Relaxed point defects in KBiO3 (R-3)

Each is one defect in a periodic cell, named by the atoms that it adds and removes. Nearby atoms may have rearranged, and its site needn't be the most stable one. Unless it was free, the lattice is the bulk crystal's, which may come from another functional.

One O vacancy (Bi12K12O35, charge +1, atomic moments summing to 0.8 μB), relaxed in r2SCAN:
59
Lattice="-2.8467 -8.2176 6.0914 -8.54 1.6435 6.0914 -8.54 -1.6435 -6.0914" pbc="T T T"
O -10.508 -1.39 -4.325
Bi -8.774 -1.773 -3.32
O -9.71 -6.255 -1.753
O -8.864 -3.209 -1.775
O -12.555 -1.354 -1.814
K -11.316 -3.309 -0.505
K -5.751 -3.261 -0.472
K -2.878 -1.8 0.393
K -11.329 -6.615 0.511
K -14.185 -1.629 0.474
K -8.608 -1.601 0.521
O -7.981 -6.563 1.814
O -10.281 -4.556 1.794
O -4.572 -4.54 1.809
O -13.054 -3.626 1.777
O -7.357 -3.535 1.799
O -16.537 -1.784 1.763
O -10.842 -1.682 1.778
O -5.121 -1.649 1.794
O -13.066 0.421 1.778
O -7.448 0.366 1.812
O -13.6 -6.666 1.853
O -15.966 -4.668 1.856
O -10.247 -8.684 1.982
Bi -8.541 -4.849 2.949
Bi -11.362 -0.002 2.94
Bi -14.184 -4.953 2.954
Bi -2.855 -4.93 3.002
Bi -5.71 0.017 2.956
Bi -8.448 -8.119 3.133
Bi -11.399 -3.272 3.095
Bi -5.676 -3.255 3.116
Bi -14.291 -8.201 3.152
Bi -17.035 -3.37 3.159
O -12.447 -8.641 4.188
O -6.864 -4.584 4.25
O -9.647 -3.549 4.236
O -12.059 -1.6 4.197
O -6.727 -8.596 4.318
O -14.758 -6.519 4.315
O -3.427 -6.534 4.309
O -9.133 -6.428 4.286
O -12.532 -4.626 4.255
O -15.267 -3.627 4.257
O -3.943 -3.625 4.286
O -6.248 -1.581 4.266
O -9.686 0.249 4.25
K -17.05 -6.589 5.625
K -11.441 -6.555 5.625
K -5.737 -6.531 5.636
K -8.487 -1.669 5.63
K -8.595 -4.9 6.532
K -14.221 -4.911 6.577
O -13.038 -6.855 7.917
O -10.809 -4.953 7.947
O -7.432 -6.78 7.964
O -10.195 -1.935 7.984
Bi -11.386 -6.568 9.24
O -9.64 -6.918 10.379

One Bi vacancy (Bi11K12O36, charge -5), relaxed in r2SCAN:
59
Lattice="-2.8467 -8.2176 6.0914 -8.54 1.6435 6.0914 -8.54 -1.6435 -6.0914" pbc="T T T"
O -9.688 -6.497 -1.981
O -12.65 -1.323 -1.816
O -9.09 -3.722 -1.354
O -6.545 -1.028 -1.363
K -5.758 -3.268 -0.479
K -11.398 -3.166 -0.475
K -8.535 -1.692 0.17
K -11.372 -6.727 0.438
K -2.704 -1.569 0.465
K -14.437 -1.525 0.52
O -13.357 -9.361 1.64
O -9.946 -8.349 1.713
O -16.632 -1.873 1.696
O -13.574 -6.542 1.794
O -16.061 -4.68 1.848
O -10.296 -4.659 1.817
O -4.683 -4.603 1.846
O -13.086 -3.509 1.816
O -7.378 -3.468 1.845
O -5.027 -1.647 1.85
O -13.099 0.247 1.829
O -7.474 0.289 1.826
O -7.682 -6.551 1.927
O -10.71 -1.738 1.85
Bi -14.282 -4.951 2.911
Bi -8.49 -4.922 2.927
Bi -2.866 -4.946 2.927
Bi -11.386 -0.038 2.941
Bi -5.682 0.087 2.944
Bi -14.087 -8.275 3.148
Bi -11.39 -3.328 3.105
Bi -17.102 -3.168 3.148
Bi -5.685 -3.21 3.137
Bi -8.594 -8.261 3.179
O -6.629 -8.475 4.163
O -3.579 -6.556 4.183
O -14.853 -6.526 4.188
O -12.499 -4.711 4.218
O -15.235 -3.631 4.226
O -9.622 -3.593 4.221
O -6.318 -1.529 4.247
O -9.664 0.211 4.22
O -9.022 -6.416 4.286
O -6.878 -4.468 4.321
O -3.933 -3.602 4.266
O -11.977 -1.639 4.27
O -12.826 -8.548 4.67
K -11.285 -6.765 5.52
K -16.969 -6.554 5.643
K -5.844 -6.481 5.652
K -8.534 -1.712 5.659
K -14.107 -4.987 6.468
K -8.655 -4.883 6.545
O -10.939 -5.014 7.816
O -13.047 -6.944 7.854
O -10.327 -1.974 7.872
O -7.493 -6.69 7.983
Bi -11.428 -6.593 9.177
O -9.7 -6.832 10.341

One Bi vacancy (Bi11K12O36, charge -4, atomic moments summing to 0.8 μB), loosely relaxed in r2SCAN:
59
Lattice="-2.8467 -8.2176 6.0914 -8.54 1.6435 6.0914 -8.54 -1.6435 -6.0914" pbc="T T T"
O -9.682 -6.488 -1.961
O -12.654 -1.305 -1.811
O -9.094 -3.652 -1.405
O -6.609 -1.029 -1.404
K -5.766 -3.253 -0.491
K -11.41 -3.167 -0.476
K -8.541 -1.686 0.219
K -11.375 -6.7 0.447
K -2.725 -1.597 0.461
K -14.427 -1.537 0.528
O -13.321 -9.389 1.671
O -9.973 -8.367 1.716
O -16.655 -1.838 1.722
O -13.613 -6.558 1.79
O -10.286 -4.65 1.819
O -16.034 -4.613 1.828
O -4.664 -4.595 1.84
O -13.082 -3.519 1.82
O -7.369 -3.485 1.843
O -10.723 -1.73 1.848
O -13.108 0.257 1.832
O -7.464 0.299 1.816
O -7.719 -6.569 1.912
O -5.03 -1.646 1.85
Bi -2.862 -4.95 2.931
Bi -14.268 -4.941 2.92
Bi -8.486 -4.924 2.935
Bi -11.392 -0.034 2.945
Bi -5.692 0.071 2.949
Bi -14.135 -8.254 3.141
Bi -11.379 -3.325 3.109
Bi -5.678 -3.219 3.136
Bi -8.595 -8.252 3.17
Bi -17.115 -3.199 3.167
O -6.663 -8.497 4.184
O -3.562 -6.554 4.188
O -14.841 -6.523 4.208
O -12.501 -4.713 4.215
O -15.256 -3.64 4.237
O -9.615 -3.596 4.229
O -9.674 0.227 4.223
O -9.011 -6.422 4.293
O -6.861 -4.49 4.315
O -3.921 -3.603 4.262
O -11.977 -1.641 4.269
O -6.308 -1.538 4.254
O -12.79 -8.583 4.6
K -11.281 -6.764 5.513
K -5.817 -6.502 5.634
K -8.541 -1.694 5.641
K -16.976 -6.566 5.654
K -14.113 -4.97 6.484
K -8.627 -4.876 6.555
O -10.921 -5.01 7.823
O -13.053 -6.942 7.854
O -10.302 -1.981 7.88
O -7.452 -6.733 7.958
Bi -11.428 -6.592 9.173
O -9.693 -6.839 10.333

One interstitial Bi atom (Bi13K12O36, charge +5), loosely relaxed in r2SCAN:
61
Lattice="-2.8467 -8.2176 6.0914 -8.54 1.6435 6.0914 -8.54 -1.6435 -6.0914" pbc="T T T"
Bi -8.56 -1.615 -3.155
O -9.688 -6.198 -1.952
O -9.164 -3.276 -1.898
O -12.6 -1.328 -1.829
O -9.727 -0.499 -1.757
O -6.988 -1.251 -1.749
K -11.43 -3.297 -0.559
K -5.872 -3.153 -0.493
K -8.655 -1.72 0.493
K -14.168 -1.631 0.461
K -2.823 -1.393 0.519
K -11.338 -6.553 0.557
O -4.393 -4.611 1.5
O -7.408 0.334 1.718
O -13.056 -9.369 1.761
O -10.181 -8.53 1.83
O -16.016 -4.608 1.832
O -7.372 -3.677 1.792
O -16.516 -1.664 1.759
O -5.11 -1.717 1.756
O -7.984 -6.675 1.886
O -13.6 -6.586 1.905
O -10.198 -4.522 1.946
O -13.074 -3.661 1.949
O -13.163 0.279 1.946
O -10.882 -1.611 1.969
Bi -5.646 0.026 2.889
Bi -14.318 -4.994 3.016
Bi -8.461 -5.019 3.018
Bi -2.832 -4.944 3.011
Bi -11.406 0.13 3.033
Bi -11.393 -3.267 3.084
Bi -16.98 -3.22 3.082
Bi -5.768 -3.197 3.075
Bi -14.22 -8.244 3.156
Bi -8.591 -8.241 3.199
O -3.347 -6.599 4.121
O -4.024 -3.682 4.142
O -6.256 -1.542 4.202
O -14.802 -6.55 4.332
O -9.116 -6.498 4.338
O -6.851 -4.546 4.299
O -15.281 -3.6 4.261
O -9.707 0.276 4.26
O -6.83 -8.556 4.371
O -12.448 -4.471 4.589
O -9.828 -3.612 4.587
O -11.877 -1.77 4.614
K -11.406 -6.833 5.566
K -17.148 -6.592 5.632
K -5.575 -6.507 5.599
K -8.354 -1.527 5.615
Bi -11.386 -3.293 6.084
K -8.348 -5.051 6.584
K -14.43 -5.033 6.561
O -10.891 -4.808 7.569
O -10.321 -2.12 7.578
O -7.25 -6.961 7.84
O -13.069 -6.835 7.913
Bi -11.366 -6.692 9.138
O -9.613 -6.848 10.23

O in place of one K atom (Bi12K11O37, charge +1), loosely relaxed in r2SCAN:
60
Lattice="-2.8467 -8.2176 6.0914 -8.54 1.6435 6.0914 -8.54 -1.6435 -6.0914" pbc="T T T"
O -10.442 -1.407 -4.328
Bi -8.622 -1.624 -3.235
O -9.567 -6.247 -1.921
O -8.995 -3.267 -1.925
O -6.993 -1.222 -1.92
O -12.61 -1.384 -1.811
K -6.138 -3.093 -0.451
K -10.972 -2.969 -0.37
K -11.423 -6.384 0.424
K -2.984 -1.808 0.423
K -14.204 -1.832 0.487
O -15.855 -4.489 1.649
O -10.306 -8.483 1.696
O -13.745 -6.701 1.712
O -16.511 -1.621 1.682
O -9.962 -1.158 1.662
O -13.147 0.292 1.727
O -7.955 -6.647 1.756
O -4.491 -4.588 1.802
O -10.185 -4.51 1.835
O -12.882 -3.691 1.837
O -7.279 -3.66 1.847
O -5.175 -1.717 1.823
O -7.888 0 1.958
O -8.725 -1.221 2.283
Bi -14.231 -5.01 2.881
Bi -2.733 -4.869 2.935
Bi -11.422 0.137 2.926
Bi -8.632 -8.22 3.014
Bi -8.436 -4.969 2.967
Bi -16.977 -3.251 2.991
Bi -5.723 -0.124 3.038
Bi -14.345 -8.275 3.054
Bi -5.611 -3.357 3.151
Bi -11.353 -3.563 3.292
O -11.889 -1.682 3.985
O -14.944 -6.563 4.145
O -15.203 -3.593 4.123
O -12.621 -8.618 4.171
O -6.949 -8.646 4.246
O -9.15 -6.53 4.201
O -3.783 -3.473 4.196
O -12.54 -4.919 4.273
O -6.761 -4.723 4.284
O -9.561 -3.679 4.335
O -6.294 -1.702 4.305
O -3.366 -6.368 4.358
O -9.871 0.487 4.377
K -8.596 -1.533 5.52
K -5.699 -6.741 5.597
K -17.151 -6.627 5.572
K -11.378 -6.981 5.698
K -14.251 -4.805 6.447
K -8.493 -4.884 6.536
O -10.112 -1.993 7.785
O -7.578 -6.954 7.907
O -10.707 -5.033 7.99
O -13.173 -6.557 8.052
Bi -11.504 -6.434 9.347
O -9.714 -7.009 10.302

O in place of one K atom (Bi12K11O37, charge +3), loosely relaxed in r2SCAN:
60
Lattice="-2.8467 -8.2176 6.0914 -8.54 1.6435 6.0914 -8.54 -1.6435 -6.0914" pbc="T T T"
O -10.462 -1.326 -4.28
Bi -8.691 -1.664 -3.148
O -9.613 -6.377 -1.969
O -9.124 -3.326 -1.892
O -7.032 -1.258 -1.853
O -12.666 -1.294 -1.745
K -5.845 -3.116 -0.53
K -11.141 -3.018 -0.404
K -11.425 -6.459 0.408
K -14.302 -1.76 0.546
K -2.875 -1.718 0.505
O -8.185 -2.312 1.15
O -15.917 -4.485 1.667
O -16.629 -1.636 1.718
O -10.378 -8.49 1.766
O -13.725 -6.638 1.784
O -8.026 -6.599 1.787
O -4.606 -4.571 1.824
O -10.271 -4.479 1.791
O -7.467 -3.365 1.771
O -13.236 0.35 1.828
O -12.968 -3.626 1.861
O -5.089 -1.686 1.867
O -7.702 -0.118 1.89
O -8.506 -1.277 2.136
Bi -14.307 -4.976 2.918
Bi -8.571 -4.941 2.938
Bi -2.778 -4.931 2.895
Bi -17.055 -3.283 3.022
Bi -5.692 -0.051 3.039
Bi -14.34 -8.218 3.117
Bi -8.771 -8.171 3.084
Bi -11.581 0.262 3.058
Bi -5.499 -3.251 3.206
Bi -11.449 -3.567 3.279
O -11.863 -1.615 3.898
O -6.821 -4.634 4.058
O -14.962 -6.528 4.206
O -9.249 -6.449 4.222
O -3.531 -6.424 4.248
O -15.274 -3.574 4.16
O -3.729 -3.511 4.227
O -12.663 -8.66 4.274
O -7.04 -8.488 4.333
O -12.601 -4.865 4.323
O -9.622 -3.6 4.264
O -6.25 -1.656 4.327
O -9.924 0.463 4.366
K -8.582 -1.528 5.532
K -17.184 -6.678 5.599
K -11.388 -6.968 5.701
K -5.793 -6.559 5.665
K -14.278 -4.93 6.495
K -8.604 -4.846 6.543
O -10.169 -2.074 7.754
O -13.138 -6.909 7.906
O -7.564 -6.873 7.935
O -10.871 -5.116 7.893
Bi -11.554 -6.494 9.304
O -9.807 -7.013 10.287

O in place of one K atom (Bi12K11O37, charge -1), loosely relaxed in r2SCAN:
60
Lattice="-2.8467 -8.2176 6.0914 -8.54 1.6435 6.0914 -8.54 -1.6435 -6.0914" pbc="T T T"
O -10.4 -1.386 -4.33
Bi -8.59 -1.645 -3.252
O -9.087 -3.287 -1.976
O -6.92 -1.332 -2.008
O -9.586 -6.321 -1.923
O -12.556 -1.304 -1.781
K -10.992 -2.956 -0.354
K -6.133 -3.039 -0.345
K -11.379 -6.396 0.418
K -2.92 -1.795 0.449
K -14.168 -1.733 0.491
O -7.847 -0.656 0.845
O -10.314 -8.463 1.691
O -13.674 -6.648 1.746
O -15.887 -4.562 1.711
O -16.516 -1.671 1.676
O -8.005 -6.566 1.775
O -12.971 -3.626 1.8
O -13.197 0.371 1.756
O -4.561 -4.679 1.866
O -10.28 -4.545 1.891
O -7.327 -3.566 1.948
O -5.01 -1.785 1.926
O -10.784 -1.642 1.951
O -7.705 -0.253 2.135
Bi -2.762 -4.966 2.933
Bi -14.18 -4.939 2.911
Bi -8.634 -8.169 3.021
Bi -8.534 -4.895 3.004
Bi -17.009 -3.294 3.005
Bi -5.646 -0.121 3.047
Bi -11.513 0.009 2.992
Bi -14.278 -8.225 3.058
Bi -5.617 -3.381 3.216
Bi -11.383 -3.262 3.206
O -12.538 -8.583 4.152
O -6.937 -8.544 4.239
O -14.855 -6.52 4.187
O -9.19 -6.511 4.229
O -15.256 -3.576 4.164
O -3.769 -3.586 4.23
O -3.372 -6.5 4.31
O -12.528 -4.704 4.255
O -6.821 -4.724 4.331
O -9.626 -3.593 4.342
O -12.155 -1.608 4.288
O -6.9 1.133 4.282
O -6.125 -1.716 4.406
O -9.902 0.391 4.379
K -8.489 -1.539 5.512
K -17.137 -6.676 5.552
K -11.471 -6.735 5.633
K -5.669 -6.711 5.61
K -14.269 -4.884 6.495
K -8.535 -4.905 6.542
O -10.135 -2.059 7.792
O -7.464 -6.907 7.913
O -10.764 -5.092 7.936
O -13.183 -6.807 7.989
Bi -11.504 -6.59 9.288

O in place of one K atom (Bi12K11O37, charge -3), loosely relaxed in r2SCAN:
60
Lattice="-2.8467 -8.2176 6.0914 -8.54 1.6435 6.0914 -8.54 -1.6435 -6.0914" pbc="T T T"
O -10.373 -1.413 -4.39
Bi -8.569 -1.627 -3.28
O -8.964 -3.267 -1.956
O -6.965 -1.181 -1.954
O -9.617 -6.298 -1.903
O -12.598 -1.344 -1.832
K -6.328 -3.047 -0.344
K -10.832 -2.808 -0.317
O -8.502 -1.607 -0.016
K -11.394 -6.357 0.419
K -3.002 -1.806 0.455
K -14.111 -1.715 0.467
O -10.287 -8.437 1.668
O -13.692 -6.646 1.707
O -15.888 -4.58 1.714
O -16.445 -1.652 1.672
O -7.906 -6.521 1.799
O -12.971 -3.622 1.83
O -13.114 0.362 1.763
O -10.265 -4.57 1.924
O -4.597 -4.61 1.888
O -5.095 -1.703 1.929
O -7.364 -3.485 2.006
O -10.71 -1.668 2.021
O -7.58 0.195 2.023
Bi -14.171 -4.973 2.921
Bi -14.312 -8.26 3.008
Bi -8.574 -8.152 3.011
Bi -8.512 -4.873 3.04
Bi -2.796 -4.932 2.959
Bi -16.997 -3.295 3.005
Bi -11.445 0.001 3.036
Bi -5.766 -0.046 3.038
Bi -11.38 -3.294 3.242
Bi -5.64 -3.297 3.242
O -12.598 -8.636 4.117
O -14.882 -6.549 4.161
O -15.239 -3.633 4.185
O -6.893 -8.567 4.268
O -9.12 -6.492 4.254
O -3.397 -6.473 4.334
O -12.484 -4.804 4.251
O -3.796 -3.525 4.258
O -12.143 -1.626 4.322
O -6.805 -4.667 4.376
O -9.619 -3.592 4.381
O -6.241 -1.635 4.396
O -9.835 0.389 4.424
K -5.682 -6.694 5.606
K -17.076 -6.566 5.609
K -8.532 -1.554 5.589
K -11.276 -7.212 5.765
K -14.107 -4.914 6.493
K -8.597 -4.91 6.557
O -10.169 -2.029 7.81
O -7.503 -6.916 7.882
O -13.135 -6.802 8.046
O -10.804 -5.035 7.968
Bi -11.437 -6.581 9.326
O -9.674 -6.943 10.474

O in place of one K atom (Bi12K11O37, charge +2, atomic moments summing to 0.9 μB), loosely relaxed in r2SCAN:
60
Lattice="-2.8467 -8.2176 6.0914 -8.54 1.6435 6.0914 -8.54 -1.6435 -6.0914" pbc="T T T"
O -10.444 -1.383 -4.289
Bi -8.632 -1.639 -3.197
O -9.58 -6.287 -1.93
O -9.017 -3.285 -1.904
O -6.99 -1.229 -1.891
O -12.599 -1.322 -1.761
K -6.035 -3.114 -0.47
K -11.071 -3.077 -0.424
K -11.397 -6.421 0.418
K -2.929 -1.779 0.444
K -14.234 -1.799 0.507
O -10.316 -8.507 1.709
O -13.708 -6.668 1.742
O -15.863 -4.489 1.656
O -16.546 -1.625 1.696
O -9.877 -1.294 1.687
O -7.955 -6.652 1.774
O -4.506 -4.615 1.806
O -10.179 -4.522 1.802
O -12.882 -3.655 1.823
O -7.272 -3.63 1.836
O -5.124 -1.724 1.826
O -13.168 0.301 1.775
O -7.899 -0.158 1.892
O -8.66 -1.31 2.238
Bi -14.23 -4.977 2.882
Bi -8.435 -4.944 2.944
Bi -2.742 -4.865 2.923
Bi -8.694 -8.174 3.045
Bi -16.988 -3.261 3.005
Bi -5.63 -0.128 3.043
Bi -11.505 0.2 2.996
Bi -14.304 -8.231 3.093
Bi -5.609 -3.362 3.147
Bi -11.34 -3.553 3.244
O -11.873 -1.64 3.924
O -15.206 -3.576 4.126
O -12.593 -8.608 4.213
O -14.918 -6.528 4.17
O -9.198 -6.471 4.195
O -3.785 -3.482 4.191
O -6.98 -8.557 4.286
O -3.411 -6.38 4.335
O -12.537 -4.861 4.271
O -6.782 -4.7 4.281
O -9.557 -3.615 4.286
O -6.261 -1.682 4.296
O -9.863 0.442 4.34
K -8.555 -1.545 5.549
K -17.151 -6.672 5.563
K -11.382 -6.911 5.686
K -5.722 -6.669 5.659
K -14.266 -4.832 6.447
K -8.525 -4.868 6.539
O -10.111 -2.019 7.774
O -7.545 -6.925 7.928
O -13.174 -6.677 7.998
O -10.77 -5.067 7.955
Bi -11.535 -6.425 9.334
O -9.751 -7.043 10.208

O in place of one Bi atom (Bi11K12O37, charge +1, atomic moments summing to 3.4 μB), loosely relaxed in r2SCAN:
60
Lattice="-2.8467 -8.2176 6.0914 -8.54 1.6435 6.0914 -8.54 -1.6435 -6.0914" pbc="T T T"
O -10.067 -1.813 -4.312
O -7.409 -2.099 -3.584
Bi -8.575 -4.898 -2.652
O -9.784 -6.323 -1.669
O -12.662 -1.377 -1.687
O -8.918 -3.231 -1.589
O -6.985 -0.776 -1.497
K -5.911 -3.143 -0.543
K -11.341 -3.369 -0.441
K -3.059 -1.938 0.431
K -14.122 -1.653 0.455
K -11.353 -6.724 0.591
K -8.544 -1.637 0.583
O -10.112 -9.195 1.77
O -8.203 -6.653 1.813
O -13.727 -6.547 1.841
O -4.546 -4.457 1.8
O -7.363 -3.671 1.756
O -10.863 -1.69 1.824
O -5.216 -1.627 1.811
O -16.356 -1.524 1.786
O -7.417 0.453 1.833
O -10.363 -4.618 1.884
O -13.121 -3.549 1.879
O -16.088 -4.423 1.972
O -13.169 0.359 1.973
Bi -14.278 -4.918 3.009
Bi -2.878 -4.883 3.044
Bi -8.589 -4.848 2.98
Bi -11.34 -0.011 3.001
Bi -5.7 0.051 3.026
Bi -5.719 -3.237 3.114
Bi -11.463 -3.279 3.166
Bi -14.171 -8.206 3.348
Bi -8.396 -8.118 3.284
O -6.387 -1.589 4.237
O -3.543 -6.515 4.281
O -12.55 -4.671 4.29
O -6.924 -4.551 4.254
O -4.029 -3.636 4.337
O -9.671 -3.542 4.272
O -12.069 -1.577 4.261
O -9.677 0.248 4.269
O -6.678 -8.503 4.362
O -14.819 -6.483 4.369
O -9.013 -6.434 4.391
O -15.279 -3.657 4.404
K -17.034 -6.623 5.654
K -11.351 -6.542 5.675
K -5.826 -6.352 5.655
K -8.544 -1.631 5.734
K -8.481 -4.885 6.716
K -14.277 -4.823 6.654
O -3.963 -8.009 6.767
O -13.075 -6.864 7.925
O -7.231 -6.891 8.047
O -10.811 -4.893 7.97
O -10.206 -1.775 8.144
Bi -11.399 -6.525 9.256
O -9.691 -6.881 10.421

O in place of one Bi atom (Bi11K12O37, charge +3), loosely relaxed in r2SCAN:
60
Lattice="-2.8467 -8.2176 6.0914 -8.54 1.6435 6.0914 -8.54 -1.6435 -6.0914" pbc="T T T"
O -7.634 -1.743 -3.361
O -10.009 -1.11 -3.346
O -6.782 -1.555 -2.163
O -9.906 -3.13 -2.101
O -9.665 -1.742 -2.09
O -12.614 -1.354 -1.9
O -9.819 -6.041 -1.727
K -5.525 -3.339 -0.461
K -11.752 -3.435 -0.349
K -14.14 -1.488 0.344
K -8.534 -1.711 0.405
K -11.361 -6.75 0.64
K -2.762 -1.396 0.626
O -8.142 -6.641 1.662
O -7.423 -3.658 1.743
O -10.012 -8.991 1.779
O -13.818 -6.551 1.81
O -10.432 -4.606 1.814
O -4.584 -4.635 1.802
O -5.139 -1.778 1.76
O -7.496 0.318 1.762
O -12.929 0.403 1.793
O -16.032 -4.389 1.851
O -13.153 -3.416 1.916
O -10.726 -1.701 1.852
O -15.978 -1.447 2.181
Bi -8.65 -4.958 2.875
Bi -5.778 -0.124 2.867
Bi -2.855 -4.883 2.982
Bi -14.301 -4.781 2.999
Bi -11.212 -0.004 3.001
Bi -8.292 -8.189 3.069
Bi -14.579 -8.069 3.075
Bi -5.76 -3.378 3.075
Bi -11.409 -3.252 3.164
Bi -17.157 -3.163 3.192
O -9.21 -6.676 4.141
O -6.97 -4.743 4.159
O -6.317 -1.672 4.217
O -6.684 -8.559 4.313
O -3.249 -6.506 4.334
O -14.876 -6.446 4.312
O -12.645 -4.581 4.295
O -9.702 -3.769 4.292
O -4.097 -3.759 4.308
O -11.816 -1.554 4.341
O -9.593 0.381 4.322
O -15.458 -3.57 4.371
K -17.189 -6.452 5.505
K -5.6 -6.442 5.487
K -8.617 -1.718 5.557
K -11.344 -6.418 5.67
K -8.457 -4.867 6.533
K -14.294 -4.949 6.595
O -7.387 -7.033 7.725
O -12.994 -6.807 7.946
O -10.708 -4.888 7.937
O -10.197 -1.85 7.912
Bi -11.301 -6.51 9.21
O -9.499 -6.883 10.234

O in place of one Bi atom (Bi11K12O37, charge -1), loosely relaxed in r2SCAN:
60
Lattice="-2.8467 -8.2176 6.0914 -8.54 1.6435 6.0914 -8.54 -1.6435 -6.0914" pbc="T T T"
O -8.35 -2.922 -4.446
O -8.541 -1.604 -3.903
Bi -8.668 -4.788 -2.813
O -9.698 -6.385 -1.858
O -12.549 -1.319 -1.777
O -9.284 -3.345 -1.638
O -6.605 -1.38 -1.612
K -5.591 -3.386 -0.399
K -11.51 -3.322 -0.4
K -8.527 -1.607 0.167
K -11.363 -6.708 0.545
K -14.423 -1.624 0.529
K -2.75 -1.459 0.491
O -12.664 -9.289 1.622
O -10.3 -8.96 1.671
O -7.262 0.335 1.74
O -8.264 -6.798 1.811
O -13.746 -6.506 1.793
O -16.039 -4.2 1.792
O -7.404 -3.714 1.829
O -10.726 -1.744 1.846
O -13.109 0.287 1.829
O -10.392 -4.686 1.91
O -4.648 -4.75 1.881
O -13.115 -3.484 1.872
O -5.01 -1.808 1.864
Bi -11.306 -0.008 2.915
Bi -8.604 -5.023 3.005
Bi -2.835 -4.979 2.966
Bi -14.337 -4.829 2.969
Bi -5.571 -0.073 2.955
Bi -5.716 -3.371 3.149
Bi -14.128 -8.148 3.223
Bi -11.416 -3.288 3.173
Bi -8.526 -8.364 3.269
O -15.071 -6.457 4.122
O -6.583 -8.45 4.153
O -3.353 -6.628 4.233
O -6.279 -1.647 4.249
O -9.591 0.237 4.181
O -12.662 -4.577 4.305
O -6.92 -4.648 4.311
O -3.99 -3.756 4.321
O -9.693 -3.73 4.329
O -15.388 -3.584 4.323
O -11.882 -1.56 4.302
O -12.584 -8.274 4.427
O -9.005 -6.575 4.374
K -17.147 -6.661 5.625
K -5.587 -6.494 5.559
K -11.292 -6.433 5.617
K -8.63 -1.718 5.58
K -14.395 -5.048 6.581
K -8.325 -4.963 6.721
O -7.034 -7.115 7.845
O -12.958 -6.915 7.831
O -10.703 -4.978 7.889
O -10.299 -1.869 7.966
Bi -11.283 -6.627 9.143
O -9.551 -6.96 10.297

O in place of one Bi atom (Bi11K12O37, charge -3), loosely relaxed in r2SCAN:
60
Lattice="-2.8467 -8.2176 6.0914 -8.54 1.6435 6.0914 -8.54 -1.6435 -6.0914" pbc="T T T"
O -8.745 -3.164 -4.511
O -10.28 -1.362 -4.451
O -8.906 -1.811 -4.156
Bi -8.734 -4.809 -2.842
O -9.721 -6.465 -1.91
O -12.539 -1.27 -1.754
O -9.269 -3.507 -1.451
O -6.351 -1.278 -1.45
K -5.681 -3.434 -0.379
K -11.564 -3.268 -0.373
K -8.477 -1.566 0.116
K -2.903 -1.668 0.341
K -11.343 -6.804 0.544
K -14.67 -1.434 0.708
O -9.848 -8.512 1.716
O -13.721 -6.514 1.737
O -12.96 0.255 1.738
O -16.054 -4.258 1.759
O -7.273 0.306 1.805
O -7.752 -6.55 1.907
O -10.352 -4.732 1.908
O -4.721 -4.713 1.919
O -7.421 -3.473 1.946
O -13.133 -3.441 1.86
O -10.62 -1.812 1.863
O -4.984 -1.747 1.946
Bi -14.338 -4.843 2.91
Bi -11.28 -0.063 2.878
Bi -8.516 -4.975 3.005
Bi -2.898 -5.008 2.97
Bi -5.576 -0.004 3.019
Bi -11.393 -3.337 3.143
Bi -8.489 -8.329 3.181
Bi -14.103 -8.176 3.176
Bi -5.709 -3.288 3.218
O -6.494 -8.465 4.079
O -15.009 -6.46 4.082
O -3.463 -6.647 4.221
O -12.638 -4.641 4.246
O -9.575 0.185 4.185
O -9.707 -3.755 4.347
O -3.965 -3.727 4.342
O -15.399 -3.618 4.267
O -11.915 -1.626 4.262
O -12.577 -8.265 4.415
O -8.92 -6.529 4.351
O -6.914 -4.499 4.415
O -6.222 -1.557 4.355
K -11.197 -6.492 5.562
K -5.718 -6.519 5.568
K -8.606 -1.761 5.561
K -16.978 -6.538 5.665
K -14.173 -5.109 6.514
K -8.414 -4.912 6.706
O -12.877 -7.01 7.793
O -7.196 -6.969 7.898
O -10.793 -5.01 7.874
O -10.383 -1.981 7.922
Bi -11.304 -6.644 9.163
O -9.569 -6.862 10.336

O in place of one Bi atom (Bi11K12O37, charge +2, atomic moments summing to 0.9 μB), loosely relaxed in r2SCAN:
60
Lattice="-2.8467 -8.2176 6.0914 -8.54 1.6435 6.0914 -8.54 -1.6435 -6.0914" pbc="T T T"
O -7.715 -1.694 -3.435
O -10.058 -2.815 -2.702
O -6.835 -1.518 -2.124
O -12.615 -1.379 -1.871
O -9.84 -6.115 -1.766
O -9.819 -1.807 -1.749
K -5.534 -3.356 -0.477
K -11.497 -3.436 -0.45
K -14.095 -1.632 0.322
K -11.42 -6.666 0.532
K -8.404 -1.664 0.504
K -2.787 -1.456 0.579
O -8.093 -6.666 1.724
O -5.172 -1.773 1.744
O -7.407 0.389 1.713
O -10.145 -8.784 1.844
O -13.759 -6.576 1.837
O -10.366 -4.661 1.82
O -4.64 -4.66 1.826
O -16.024 -4.388 1.802
O -7.409 -3.698 1.758
O -13.072 -3.525 1.822
O -10.711 -1.748 1.824
O -13.008 0.337 1.803
O -15.941 -1.212 2.033
Bi -8.61 -4.98 2.927
Bi -5.727 -0.091 2.866
Bi -2.877 -4.91 2.957
Bi -14.32 -4.791 2.952
Bi -11.242 -0.051 2.958
Bi -8.334 -8.227 3.101
Bi -5.762 -3.365 3.092
Bi -11.397 -3.311 3.134
Bi -14.496 -8.067 3.165
Bi -17.184 -3.145 3.17
O -12.51 -8.769 3.721
O -9.114 -6.669 4.23
O -6.963 -4.689 4.23
O -6.349 -1.644 4.183
O -6.683 -8.606 4.294
O -3.33 -6.549 4.288
O -15.004 -6.412 4.26
O -12.644 -4.613 4.26
O -9.698 -3.771 4.294
O -4.082 -3.726 4.299
O -15.388 -3.577 4.337
O -11.837 -1.598 4.294
O -9.601 0.321 4.263
K -5.653 -6.473 5.508
K -11.402 -6.558 5.551
K -17.251 -6.503 5.564
K -8.618 -1.738 5.57
K -14.291 -4.973 6.57
K -8.501 -4.926 6.588
O -7.259 -7.069 7.749
O -13.004 -6.893 7.886
O -10.79 -4.934 7.893
O -10.274 -1.921 7.865
Bi -11.321 -6.544 9.174
O -9.531 -6.903 10.241
